Relaxed surfaces of Th3N4 (R-3m)

Miller indices refer to the conventional cell with roughly a = 3.9 Å, c = 27.4 Å. A slab's termination, or an adsorbate's site, needn't be the most stable one. Unless it was free, the lattice is the bulk crystal's, which may come from another functional.

A (01-15) slab (16 N and 12 Th atoms), relaxed in r2SCAN:
28
Lattice="3.8735 0 0 1.9368 10.7279 0 0 0 26.1414" pbc="T T F"
N 3.874 3.254 7.877
Th 1.937 2.177 8.445
Th 3.874 8.967 8.938
N 1.937 10.37 8.879
Th 3.874 5.22 9.086
N 1.936 7.224 9.25
N 1.937 4.183 9.741
N 1.937 1.496 10.655
N 3.874 8.88 11.229
Th 3.874 0.343 11.27
Th 1.937 7.241 11.64
N 3.874 5.676 11.876
Th 1.937 3.472 11.961
N 3.874 2.443 12.657
N 1.937 10.272 13.484
Th 3.874 9.243 14.18
N 1.937 7.038 14.266
Th 3.874 5.473 14.502
Th 3.874 1.644 14.871
N 1.937 3.835 14.912
N 1.937 0.49 15.486
N 3.873 8.531 16.401
N 3.874 5.49 16.891
Th 1.937 7.494 17.056
Th 1.937 3.747 17.203
N 3.874 2.345 17.262
Th 3.873 10.538 17.696
N 1.937 9.46 18.264

A (0001) slab (8 N and 6 Th atoms), relaxed in r2SCAN:
14
Lattice="3.8735 0 0 -1.9368 3.3546 0 0 0 32.0549" pbc="T T F"
N 0 0 7.892
Th 1.937 1.118 8.429
N 0 2.236 10.263
Th 0 0 11.449
N 1.937 1.118 12.65
Th 0 2.236 14.511
N 0 0 15.088
N 0 2.236 16.967
Th 0 0 17.543
N 1.937 1.118 19.405
Th 0 2.236 20.606
N 0 0 21.792
Th 1.937 1.118 23.626
N 0 2.236 24.163

A (01-18) slab (40 N and 30 Th atoms), relaxed in r2SCAN with the first 28 atoms held:
70
Lattice="3.8735 0 0 0 25.601 0 0 0 27.6932" pbc="T T F"
Th 1.937 5.438 12.107
Th 1.937 18.238 12.107
N 0 4.243 12.503
N 0 17.044 12.503
N 0 7.552 12.609
Th 1.937 9.191 12.647
N 0 20.352 12.609
Th 1.937 21.991 12.647
N 0 10.83 12.685
N 0 23.63 12.685
N 0 1.338 12.791
N 0 14.138 12.791
Th 1.937 0.143 13.187
Th 1.937 12.944 13.187
Th 0 3.093 14.506
Th 0 15.894 14.506
N 1.937 1.899 14.902
N 1.937 14.699 14.902
N 1.937 5.207 15.008
Th 0 6.846 15.046
N 1.937 18.008 15.008
Th 0 19.647 15.046
N 1.937 8.485 15.084
N 1.937 21.286 15.084
N 1.937 11.794 15.19
N 1.937 24.594 15.19
Th 0 10.6 15.587
Th 0 23.4 15.587
Th 1.937 13.739 8.015
N 0 6.283 8.068
N 0 12.454 8.142
N 0 18.865 8.061
N 0 15.493 8.294
Th 1.937 5.195 8.398
Th 1.937 17.565 8.353
Th 0 20.481 9.564
Th 0 7.944 9.761
N 1.937 6.609 10.116
N 1.937 19.484 10.111
N 1.937 3.656 10.182
N 1.937 9.554 10.247
Th 0 11.574 10.202
N 1.937 13.104 10.32
N 1.937 22.745 10.327
N 1.937 16.601 10.419
Th 0 24.241 10.419
N 1.937 0.261 10.66
Th 0 2.382 10.808
Th 0 15.352 10.753
Th 1.937 0.855 16.885
Th 1.937 13.486 16.94
N 0 2.975 17.034
Th 1.937 4.596 17.274
N 0 12.237 17.274
N 0 6.092 17.366
N 0 15.733 17.373
N 0 19.283 17.446
Th 1.937 17.263 17.491
N 0 25.182 17.512
N 0 9.354 17.582
N 0 22.228 17.577
Th 1.937 20.894 17.932
Th 1.937 8.356 18.129
Th 0 11.273 19.34
Th 0 23.643 19.295
N 1.937 13.345 19.4
N 1.937 9.972 19.632
N 1.937 16.384 19.551
N 1.937 22.554 19.625
Th 0 15.099 19.678
